Relaxed structures: amorphous Si61H33N6 at 1.900 g/cm³

A learned potential made each cell by melting and quenching, and DFT then relaxed it at 0 K.

A cell of the glass, at a fixed density (H42N8Si78), relaxed in r2SCAN+rVV10:
128
Lattice="12.7023 0 0 0 12.7023 0 0 0 12.7023" pbc="T T T"
H 7.78 9.17 0.233
H 3.089 8.658 0.367
H 11.755 0.088 0.498
H 1.622 2.426 0.535
Si 3.347 7.192 0.555
H 7.951 1.175 0.684
H 12.052 2.999 0.69
Si 8.323 2.611 0.845
Si 7.541 5.683 0.984
Si 1.182 6.302 0.96
H 8.995 5.432 1.249
H 8.065 11.5 1.162
H 10.237 8.457 1.435
H 9.907 0.345 1.544
Si 7.806 8.606 1.601
Si 4.275 3.237 1.716
H 1.373 5.002 1.66
Si 6.55 3.807 1.835
N 6.968 7.114 1.788
H 9.365 2.716 1.93
H 0.347 9.286 1.901
N 9.434 8.154 1.974
H 2.083 10.994 1.97
H 6.389 0.528 2.16
H 4.398 1.886 2.334
H 11.505 5.283 2.251
H 4.323 10.133 2.28
H 2.108 1.63 2.519
H 12.397 1.391 2.617
Si 0.616 7.994 2.604
Si 7.657 11.315 2.572
N 7.081 9.706 2.746
Si 3.819 6.88 2.796
Si 3.203 10.859 2.93
N 6.492 12.534 2.893
Si 10.074 0.164 3.012
H 11.438 12.312 3.196
Si 3.127 4.661 3.321
Si 6.087 6.88 3.31
N 3.724 12.427 3.434
Si 9.653 7.419 3.535
N 9.072 11.555 3.545
Si 2.381 0.798 3.711
Si 11.713 5.287 3.744
Si 12.177 2.148 3.879
Si 7.021 4.755 3.946
H 1.209 12.601 3.864
Si 9.831 2.374 4.053
Si 0.897 3.992 4.076
Si 2.413 8.251 4.077
Si 5.314 12.584 4.137
Si 11.801 7.521 4.279
Si 6.475 9.003 4.314
Si 9.446 4.913 4.372
N 2.704 9.972 4.356
H 0.106 10.97 4.521
Si 9.575 10.749 5.017
Si 4.563 5.229 5.106
Si 8.583 8.647 5.148
Si 5.232 1.743 5.594
Si 5.444 10.749 5.631
Si 11.834 11.272 5.606
Si 2.922 1.828 5.73
Si 11.73 0.956 5.937
Si 6.156 3.82 5.853
Si 4.984 7.333 6.044
Si 3.125 10.614 5.963
Si 9.394 1.417 6.15
Si 1.44 3.528 6.242
Si 2.643 7.387 6.228
Si 11.67 7.777 6.63
Si 9.285 5.219 6.782
Si 8.71 11.992 6.795
Si 9.361 7.584 7.005
Si 2.589 0.001 7.141
Si 1.975 5.467 7.276
Si 12.475 9.818 7.319
Si 2.031 9.241 7.482
Si 6.52 11.64 7.512
Si 12.576 2.456 7.603
Si 5.978 1.291 7.745
Si 7.221 4.622 7.799
Si 8.123 2.339 7.863
H 3.859 12.511 7.935
Si 12.573 6.117 8.02
Si 6.017 6.903 8.092
Si 11.066 4.321 8.155
H 10.839 0.533 8.838
Si 7.944 8.171 8.772
Si 9.924 12.05 8.807
Si 1.335 1.066 8.932
Si 3.302 4.873 9.066
Si 4.726 2.917 9.229
Si 11.309 10.274 9.284
H 12.69 6.782 9.36
Si 7.025 10.377 9.419
Si 4.174 6.976 9.628
H 0.504 0.124 9.727
Si 2.535 8.748 9.696
H 2.214 4.491 10.022
Si 8.179 1.852 10.129
Si 6.739 3.796 10.104
H 12.29 11.01 10.143
H 5.807 9.997 10.189
Si 10.305 4.88 10.33
H 3.28 9.876 10.341
Si 9.055 6.923 10.443
Si 8.279 12.169 10.437
Si 3.154 1.701 10.493
H 3.686 0.344 10.839
Si 10.855 8.603 10.88
H 12.664 2.718 11.055
H 11.55 5.264 11.074
Si 0.577 8.724 11.168
Si 7.124 5.803 11.455
Si 9.603 2.966 11.563
H 12.205 12.654 11.605
Si 5.139 7.066 11.703
H 0.702 10.059 11.83
H 8.808 11.867 11.798
H 5.615 8.469 11.898
H 10.463 9.469 12.046
Si 11.772 2.232 12.148
H 2.503 4.338 12.114
H 1.009 7.807 12.232
N 12.135 0.575 12.4
Si 2.817 2.945 12.523
H 0.136 5.973 12.656

A cell of the glass, at a fixed density (H44N8Si81), relaxed in r2SCAN+rVV10:
133
Lattice="12.8561 0 0 0 12.8561 0 0 0 12.8561" pbc="T T T"
Si 3.744 12.44 0.029
Si 2.408 1.482 0.084
Si 8.947 1.716 0.112
N 5.394 0.111 0.227
Si 11.897 2.142 0.425
H 9.872 6.632 0.648
H 4.065 7.502 0.564
Si 5.94 1.672 0.717
Si 11.713 10.027 0.944
N 10.359 1.574 1.049
H 12.193 8.609 0.997
N 7.597 1.472 1.149
H 0.236 5.568 1.089
H 6.395 5.079 1.314
H 9.217 4.464 1.442
Si 8.695 10.203 1.376
Si 0.615 11.542 1.409
H 3.575 5.162 1.461
N 4.253 7.555 1.563
Si 2.938 11.062 1.743
Si 9.975 5.686 1.797
H 7.97 8.973 1.801
H 5.114 2.092 1.873
H 2.342 3.984 1.946
H 6.747 11.213 1.927
N 7.719 11.531 1.891
H 5.55 9.815 1.994
N 10.312 10.232 1.983
Si 2.032 2.545 2.146
N 6.034 5.241 2.252
Si 12.236 5.178 2.251
Si 4.456 5.99 2.312
Si 4.253 9.122 2.3
Si 7.773 0.321 2.422
Si 12.557 2.844 2.563
Si 10.74 1.104 2.659
H 7.978 3.589 2.885
H 0.682 9.291 2.856
H 10.225 8.093 3.028
Si 12.255 12.271 3.242
H 6.564 0.485 3.263
N 9.212 0.572 3.343
Si 6.811 4.278 3.469
Si 10.72 10.601 3.649
Si 9.463 6.988 3.688
H 6.422 7.765 3.712
Si 3.728 12.271 3.661
Si 3.392 1.819 3.901
Si 0.013 6.388 4.172
Si 0.532 8.689 4.214
Si 9.265 12.112 4.533
Si 5.441 2.773 4.634
H 7.307 5.154 4.58
Si 3.889 6.195 4.623
Si 7.597 8.089 4.579
Si 4.198 8.74 4.609
Si 7.631 10.451 4.896
Si 5.326 10.88 4.977
H 10.183 3.024 5.052
Si 1.769 5.401 5.274
H 7.81 0.925 5.413
Si 1.868 2.983 5.447
Si 11.437 9.214 5.37
Si 2.279 11.92 5.417
Si 0.099 12.629 5.384
Si 10.945 6.832 5.459
Si 2.272 9.563 5.478
Si 6.558 1.314 6.123
Si 4.663 4.358 6.1
Si 0.045 1.879 6.386
Si 10.872 3.058 6.38
Si 6.882 7.617 6.841
Si 11.819 11.092 6.772
Si 9.809 12.365 6.766
Si 5.417 12.257 6.898
H 5.812 8.648 7.025
Si 3.297 0.283 7.15
Si 8.381 10.541 7.147
Si 10.752 5.278 7.216
Si 3.218 2.748 7.299
Si 1.735 6.376 7.464
Si 5.756 5.688 7.57
Si 1.925 8.765 7.577
Si 9.729 1.609 7.792
Si 7.496 2.2 8.089
Si 0.57 10.502 8.409
Si 12.522 6.046 8.512
Si 6.588 11.085 8.557
Si 0.41 1.264 8.716
H 4.549 1.57 8.729
Si 3.778 6.256 8.733
Si 9.787 9.446 8.659
Si 7.168 4.38 8.853
Si 9.14 5.584 8.92
Si 8.177 7.734 8.856
Si 1.953 12.332 8.884
Si 1.91 2.999 9.265
H 1.251 4.315 9.266
Si 3.439 8.484 9.334
Si 11.539 7.975 9.354
Si 11.061 0.796 9.542
H 12.506 5.321 9.816
H 3.701 5.322 9.89
H 7.109 7.749 9.914
Si 4.947 10.138 9.931
Si 10.042 11.496 10.012
Si 4.723 1.207 10.172
Si 7.016 1.288 10.151
H 9.83 5.203 10.187
H 6.664 4.307 10.26
Si 7.785 12.014 10.339
H 10.771 7.289 10.433
Si 0.03 9.501 10.426
Si 3.624 12.026 10.551
H 10.844 1.545 10.815
H 7.547 2.301 11.092
Si 3.254 2.724 11.164
Si 1.97 8.462 11.192
H 5.587 9.662 11.199
H 0.199 12.641 11.274
H 3.852 4.008 11.621
H 10.146 8.964 11.558
Si 11.019 10.174 11.631
H 7.298 11.376 11.596
H 1.685 7.082 11.684
H 9.015 0.644 11.949
H 11.714 3.177 12.222
H 8.953 3.057 12.342
H 2.608 9.201 12.329
Si 0.41 0.381 12.629
H 5.851 2.763 12.575
H 8.787 10.179 12.76
H 6.133 12.344 12.768

A cell of the glass, at a fixed density (H44N8Si81), relaxed in r2SCAN+rVV10:
133
Lattice="12.8561 0 0 0 12.8561 0 0 0 12.8561" pbc="T T T"
Si 6.876 7.384 0.118
Si 0.241 11.806 0.102
Si 6.688 5.022 0.24
N 4.547 0.058 0.263
Si 9.196 7.35 0.303
Si 1.736 8.438 0.345
Si 4.395 3.219 0.375
Si 8.752 4.021 0.426
Si 8.536 1.715 0.491
Si 3.259 1.193 0.756
H 12.289 6.064 0.842
Si 10.34 9.28 0.931
Si 3.816 9.47 0.898
N 11.806 2.633 1.098
Si 2.506 6.376 1.154
Si 7.282 10.796 1.42
Si 12.622 9.144 1.605
Si 5.632 12.442 1.554
Si 10.504 1.64 1.739
H 1.461 3.027 1.729
H 1.433 5.513 1.682
Si 5.942 8.782 1.775
Si 9.555 5.605 1.859
H 11.037 0.284 2.023
Si 5.495 4.314 2.137
Si 11.778 5.872 2.24
Si 7.226 1.09 2.307
Si 0.097 3.101 2.314
H 9.783 9.44 2.319
Si 0.494 11.209 2.297
Si 2.694 10.477 2.626
Si 4.107 6.046 2.948
H 10.065 2.231 3.044
H 8.682 5.87 3.033
Si 3.168 1.038 3.14
N 12.695 4.642 3.056
H 9.73 11.947 3.072
Si 8.254 12.04 3.223
Si 11.944 7.863 3.387
Si 4.335 11.901 3.434
Si 6.904 3.019 3.541
H 4.012 2.193 3.567
H 8.228 3.709 3.566
N 0.024 2.09 3.687
Si 5.678 7.609 3.843
H 6.903 6.754 3.981
H 12.06 2.256 4.265
Si 1.203 1.077 4.428
Si 2.258 8.975 4.36
H 7.681 9.09 4.39
Si 12.846 11.963 4.432
Si 0.75 4.967 4.537
H 11.418 12.303 4.699
Si 3.106 4.929 4.76
Si 0.78 7.257 4.849
H 3.778 3.606 4.926
H 3.533 8.824 5.116
Si 10.456 8.279 5.193
H 9.936 6.887 5.442
Si 5.416 11.615 5.496
Si 7.784 11.732 5.501
Si 8.46 9.474 5.617
H 0.094 4.325 5.71
Si 0.848 10.264 5.73
H 1.522 1.602 5.788
Si 6.585 2.371 5.764
H 3.525 1.311 6.15
Si 5.24 8.052 6.219
Si 4.932 0.865 6.273
H 9.729 1.304 6.357
Si 12.408 8.466 6.413
Si 8.326 0.899 6.686
N 6.309 3.779 6.728
Si 3.913 6.114 6.664
H 7.165 4.308 6.923
Si 4.484 10.166 7.123
Si 7.349 8.249 7.296
H 2.443 12.449 7.334
Si 2.316 10.965 7.368
H 8.043 6.945 7.458
H 9.63 5.651 7.633
Si 5.042 4.352 7.772
H 2.183 2.767 7.881
H 12.499 8.22 7.867
H 1.077 6.165 8.04
H 10.25 9.263 8.023
H 9.616 4.072 8.123
N 9.082 4.94 8.106
H 2.138 8.337 8.12
Si 2.373 6.873 8.216
Si 5.529 0.482 8.457
H 1.842 10.577 8.72
H 7.616 2.868 8.769
Si 3.236 3.166 8.871
Si 7.624 1.387 8.95
H 11.873 10.715 9.026
Si 5.622 11.08 9.088
Si 10.84 9.688 9.33
Si 7.159 9.335 9.389
H 0.808 12.73 9.477
Si 8.349 5.372 9.628
H 12.578 6.931 9.562
Si 6.02 4.876 9.803
N 2.95 6.425 9.789
H 8.77 11.855 9.759
Si 3.797 1.099 9.88
H 10.403 1.889 10.096
Si 11.55 2.894 10.211
H 0.811 4.838 10.241
Si 2.297 4.85 10.307
H 8.708 3.946 10.394
Si 11.634 7.752 10.356
H 0.695 9.71 10.397
Si 8.938 10.511 10.4
Si 1.953 12.583 10.433
Si 4.477 6.409 10.677
H 3.161 9.622 10.781
N 5.09 11.37 10.79
H 11.036 12.428 10.778
Si 5.866 8.238 11.031
Si 9.786 6.555 11.053
Si 7.306 1.294 11.332
Si 10.036 4.255 11.336
Si 5.185 0.131 11.498
Si 6.028 3.313 11.54
Si 1.476 10.329 11.508
Si 4.436 9.986 11.585
H 12.269 8.048 11.67
Si 1.334 0.907 12.337
Si 12.088 1.958 12.333
Si 3.413 5.099 12.332
Si 11.003 12.594 12.267
Si 9.187 10.993 12.705

A cell of the glass, at a fixed density (H43N7Si79), relaxed in r2SCAN+rVV10:
129
Lattice="12.7294 0 0 0 12.7294 0 0 0 12.7294" pbc="T T T"
Si 7.506 6.772 0.159
Si 6.338 11.246 0.191
H 3.502 5.554 0.547
Si 8.355 3.33 0.626
Si 10.847 0.649 0.692
H 1.94 1.649 0.7
Si 9.754 7.058 0.67
H 0.328 7.06 0.915
Si 8.529 11.022 0.857
N 4.517 7.789 0.983
H 1.487 0.195 1.258
H 0.516 4.825 1.358
Si 10.062 4.8 1.433
N 1.594 1.176 1.545
H 4.755 8.556 1.61
Si 5.122 1.031 1.677
Si 4.034 6.3 1.713
H 2.566 9.457 1.783
Si 12.547 1.8 1.937
H 2.689 4.209 1.937
Si 12.214 4.185 2.206
Si 5.183 11.441 2.236
Si 7.016 6.018 2.264
H 11.86 10.533 2.389
Si 9.319 12.627 2.412
N 5.368 5.488 2.489
Si 7.113 2.631 2.673
H 2.952 6.566 2.69
Si 3.098 1.348 2.764
Si 9.797 8.274 2.799
Si 3.225 10.262 2.848
Si 8.646 10.271 3.059
Si 3.066 3.559 3.223
Si 8.619 4.509 3.197
H 2.179 11.228 3.308
Si 11.134 11.341 3.416
Si 5.346 4.032 3.458
Si 12.394 0.533 3.834
Si 7.821 7.416 3.89
H 0.072 8.148 4.036
H 1.102 0.185 4.079
Si 7.858 0.82 4.075
Si 5.986 12.035 4.344
Si 12.571 4.775 4.511
Si 11.4 8.16 4.572
Si 3.842 8.951 4.718
H 3.013 7.709 4.751
Si 3.751 0.363 4.867
H 12.228 3.389 4.931
Si 2.184 4.536 5.114
N 5.663 4.332 5.16
Si 8.794 5.742 5.195
Si 6.097 8.362 5.155
H 7.762 2.855 5.393
H 4.136 1.662 5.504
Si 11.106 10.31 5.536
Si 11.029 6.17 5.746
Si 6.868 10.444 5.836
Si 11.541 1.034 5.874
H 1.975 3.277 5.883
Si 7.239 4.145 5.935
Si 9.221 0.58 6.18
Si 4.383 4.963 6.203
Si 2.243 12.013 6.499
Si 9.073 10.906 6.571
Si 3.433 10.013 6.812
Si 12.53 11.822 6.798
H 12.658 4.052 7.04
Si 5.375 6.967 6.967
H 6.39 0.688 7.295
H 3.272 2.2 7.298
Si 12.607 2.587 7.258
H 1.248 2.076 7.496
H 4.228 7.729 7.544
H 2.562 9.08 7.566
H 2.431 0.122 7.714
Si 5.587 10.446 7.769
Si 3.899 3.396 7.888
H 4.204 0.453 8.147
H 0.219 6.313 8.145
Si 11.474 6.469 8.067
Si 9.097 1.862 8.215
Si 7.547 3.627 8.189
Si 5.58 12.675 8.322
H 2.863 4.099 8.666
H 1.693 7.655 8.814
Si 9.2 9.937 8.785
Si 11.322 2.058 9.029
Si 6.57 6.927 9.016
Si 11.91 12.494 9.065
Si 5.649 2.957 9.337
H 1.081 4.113 9.254
Si 11.062 8.486 9.301
Si 6.967 9.239 9.279
N 12.585 9.337 9.487
Si 8.156 5.296 9.649
H 1.744 5.554 9.794
Si 10.436 5.413 9.911
H 3.514 6.848 9.887
Si 1.388 8.621 9.889
H 2.405 9.693 9.929
N 1.192 4.742 10.032
H 12.481 10.222 9.984
H 2.985 11.995 9.996
H 0.337 12.265 9.995
Si 9.957 11.657 10.136
Si 8.588 0.822 10.254
Si 6.272 0.931 10.284
Si 4.802 6.454 10.518
H 4.48 10.25 10.74
Si 11.23 3.434 10.921
Si 5.185 4.281 11.159
Si 5.81 9.781 11.242
Si 10.882 7.231 11.334
H 2.204 1.063 11.372
N 1.447 7.843 11.434
Si 3.006 12.526 11.381
Si 0.557 4.473 11.594
Si 7.362 4.736 11.801
H 2.316 7.974 11.949
Si 9.659 2.04 11.978
H 4.248 3.633 12.121
Si 5.13 0.361 12.186
Si 0.293 6.786 12.176
Si 5.502 7.787 12.278
H 2.271 11.574 12.273
H 1.416 3.556 12.422
Si 10.528 11.265 12.367
H 11.526 10.176 12.596

A cell of the glass, at a fixed density (H42N8Si78), relaxed in r2SCAN+rVV10:
128
Lattice="12.7023 0 0 0 12.7023 0 0 0 12.7023" pbc="T T T"
Si 10.425 11.934 0.002
Si 4.703 10.335 0.129
Si 7.54 10.833 0.058
Si 2.551 11.298 0.134
H 1.183 1.31 0.498
H 3.52 1.314 0.584
H 3.852 4.405 0.641
H 10.44 8.854 0.615
H 1.589 10.241 0.558
Si 9.515 2.677 0.72
H 12.239 0.433 0.863
N 6.032 11.207 0.893
N 8.961 11.458 0.872
Si 7.182 2.368 1.098
N 11.708 12.312 1.131
Si 2.341 0.631 1.166
Si 4.767 8.091 1.158
Si 7.176 8.193 1.263
Si 8.34 6.013 1.38
Si 6.664 4.498 1.993
Si 4.348 4.614 2.03
Si 10.843 8.853 2.049
H 12.21 8.291 2.149
H 2.106 6.809 2.171
H 0.932 3.984 2.469
H 0.693 10.668 2.53
Si 9.26 11.305 2.614
Si 12.155 11.477 2.567
Si 3.509 6.738 2.694
Si 5.901 11.517 2.657
Si 10.683 2.769 2.823
H 9.869 8.002 2.767
N 10.796 10.438 2.764
Si 6.174 1.2 2.888
Si 9.71 5.059 3.249
Si 7.529 9.827 3.188
Si 4.237 2.633 3.32
Si 0.389 2.845 3.284
Si 2.237 1.337 3.367
H 3.352 9.609 3.75
H 12.296 12.449 3.683
Si 9.627 0.819 3.902
Si 7.643 4.253 4.114
Si 4.173 10.76 4.233
H 0.601 8.647 4.503
Si 7.645 1.894 4.611
H 6.2 12.305 4.638
Si 10.727 6.652 4.793
Si 3.264 6.746 5.036
Si 2.925 12.584 5.075
Si 0.708 3.65 5.443
Si 12.085 8.672 5.361
Si 8.009 9.217 5.418
H 2.357 7.832 5.505
Si 4.451 3.222 5.562
N 5.064 10.366 5.696
Si 7.076 5.653 5.944
Si 2.699 4.679 6.003
Si 10.25 12.655 6.024
H 8.983 3.821 6.075
Si 8.883 7.192 6.113
Si 6.015 11.824 6.062
Si 11.835 5.114 6.154
Si 5.189 6.968 6.308
Si 11.967 10.997 6.301
Si 8.355 11.273 6.431
Si 4.623 0.99 6.497
H 0.596 2.479 6.486
Si 5.934 9.115 6.527
Si 1.543 11.661 6.725
Si 6.957 1.676 6.891
Si 10.121 3.864 7.028
H 2.196 10.341 7.009
Si 6.148 3.82 7.061
H 12.458 5.671 7.386
Si 12.194 8.072 7.614
Si 10.544 1.656 7.735
Si 9.939 7.544 8.161
Si 2.904 5.144 8.317
H 0.603 7.316 8.258
Si 0.09 1.801 8.428
Si 4.38 6.904 8.515
Si 11.882 10.228 8.495
Si 1.866 0.297 8.735
Si 4.009 1.331 8.702
H 3.734 8.246 8.66
Si 8.202 11.043 8.716
Si 4.582 3.618 8.809
Si 9.786 5.304 8.845
Si 7.506 0.573 8.974
Si 6.385 9.658 9.019
H 1.709 5.139 9.192
H 2.013 9.135 9.291
N 0.206 3.117 9.438
Si 9.872 9.591 9.383
H 12.18 3.826 9.469
H 11.069 5.099 9.599
Si 9.214 1.917 9.749
H 3.588 10.784 9.891
Si 0.878 9.803 9.967
H 0.887 3.275 10.198
Si 5.539 0.486 10.272
Si 8.388 4.132 10.257
Si 6.063 4.205 10.535
Si 4.962 10.855 10.471
Si 5.522 6.526 10.586
H 8.418 7.505 10.552
H 9.93 9.283 10.836
Si 1.461 11.853 10.798
Si 7.166 8.245 10.865
H 0.292 8.868 10.973
H 3.052 8.294 11.306
H 0.165 12.411 11.286
H 7.563 11.477 11.423
H 11.744 1.725 11.575
Si 10.311 1.317 11.707
H 10.818 10.818 11.814
Si 5.793 2.29 11.886
N 1.268 3.844 11.991
H 1.052 4.837 12.036
Si 3.77 7.155 11.959
H 10.72 5.299 12.054
H 2.741 6.117 12.214
Si 9.347 4.77 12.346
H 4.436 2.499 12.448
N 7.458 9.087 12.435
H 0.546 3.361 12.522
H 2.14 3.716 12.499

A cell of the glass, at a fixed density (H42N8Si78), relaxed in r2SCAN+rVV10:
128
Lattice="12.7023 0 0 0 12.7023 0 0 0 12.7023" pbc="T T T"
Si 8.881 9.794 0.143
Si 1.47 11.242 0.289
Si 6.408 3.916 0.483
Si 6.438 7.234 0.795
Si 4.969 12.68 0.953
Si 10.682 0.796 1.072
Si 2.322 7.676 1.11
Si 8.687 4.408 1.163
Si 5.071 10.405 1.342
Si 0.237 6.628 1.513
Si 2.293 3.085 1.575
H 5.192 7.192 1.603
Si 12.629 12.35 1.618
H 3.314 6.715 1.655
Si 2.777 9.859 1.74
H 11.053 8.519 1.777
Si 4.624 3.572 2.031
Si 9.603 8.621 2.046
Si 8.304 6.563 2.075
Si 0.9 4.697 2.599
Si 1.342 1.17 2.726
H 12.34 7.332 2.678
H 12.218 11.431 2.735
Si 4.985 1.404 2.76
H 7.238 8.655 2.792
H 7.695 11.087 2.965
Si 9.699 3.656 3.143
Si 6.554 9.943 3.062
H 7.607 2.571 3.248
H 2.564 10.263 3.166
H 2.275 0.178 3.329
Si 10.28 1.383 3.319
H 9.516 9.364 3.326
H 1.911 5.29 3.548
H 3.951 1.132 3.78
H 4.781 6.283 3.772
Si 8.593 12.486 3.781
Si 6.954 1.399 3.886
Si 11.861 4.081 4.033
Si 5.039 4.835 3.979
Si 8.196 5.215 4.091
Si 12.41 1.813 4.257
H 5.117 12.107 4.295
N 6.646 4.599 4.617
N 6.09 9.797 4.706
H 4.122 4.323 5.042
H 8.865 7.555 5.074
H 8.852 5.838 5.275
H 9.097 9.182 5.332
Si 5.181 11.096 5.376
N 6.57 1.855 5.533
H 6.233 7.212 5.453
N 8.484 8.397 5.479
H 12.668 1.164 5.576
H 10.56 11.235 5.569
H 2.623 1.4 5.742
H 3.116 7.044 5.65
Si 6.801 8.553 5.694
H 3.797 10.731 5.706
H 1.753 3.721 5.922
Si 9.26 11.885 5.901
Si 6.886 3.52 5.963
H 8.349 3.654 6.274
H 10.806 2.04 6.502
Si 5.774 0.844 6.702
N 6.041 11.824 6.709
H 11.311 9.873 6.81
Si 3.508 1.162 6.913
Si 2.915 6.527 7.035
H 2.955 9.424 6.951
Si 9.986 0.981 7.146
N 8.522 10.856 7.094
Si 2.048 4.357 7.236
N 6.392 9.079 7.288
H 9.09 10.04 7.317
H 8.853 6.061 7.51
H 11.154 5.498 7.604
Si 6.92 10.683 7.684
H 0.445 1.84 7.793
Si 5.687 4.148 7.87
H 6.258 1.428 7.958
H 0.768 4.362 8.002
Si 2.74 10.156 8.224
Si 3.681 3.025 8.262
Si 11.353 10.102 8.279
Si 4.805 6.218 8.403
Si 1.198 7.32 8.378
Si 6.431 7.838 8.54
Si 2.581 12.45 8.456
Si 11.779 6.399 8.612
Si 8.513 6.84 8.735
Si 8.951 2.22 8.802
Si 11.181 12.413 8.768
Si 0.528 0.852 8.914
Si 0.717 9.511 9.027
H 10.201 2.937 9.211
H 6.701 0.572 9.316
Si 10.356 8.185 9.256
N 6.729 10.748 9.406
Si 7.204 3.525 9.564
H 8.794 1.08 9.928
Si 6.169 12.201 10.17
Si 1.998 6.253 10.292
Si 6.091 9.326 10.259
Si 3.79 9.631 10.273
Si 3.833 12.034 10.367
H 0.024 3.839 10.478
Si 8.295 5.349 10.53
Si 4.01 3.026 10.607
Si 12.54 5.506 10.627
Si 10.114 0.407 10.747
Si 4.17 5.377 10.743
Si 0.331 2.178 10.875
Si 0.77 9.725 11.333
Si 6.212 2.425 11.411
Si 2.419 8.133 11.547
Si 10.455 8.393 11.597
Si 6.324 5.757 11.763
H 11.91 9.273 11.784
Si 10.976 2.221 11.921
Si 9.995 4.489 11.972
Si 2.303 2.347 12.056
Si 6.818 0.282 12.24
H 3.731 5.446 12.225
Si 3.028 0.16 12.345
Si 11.381 6.363 12.443
Si 6.595 9.332 12.543
Si 9.06 12.18 12.633
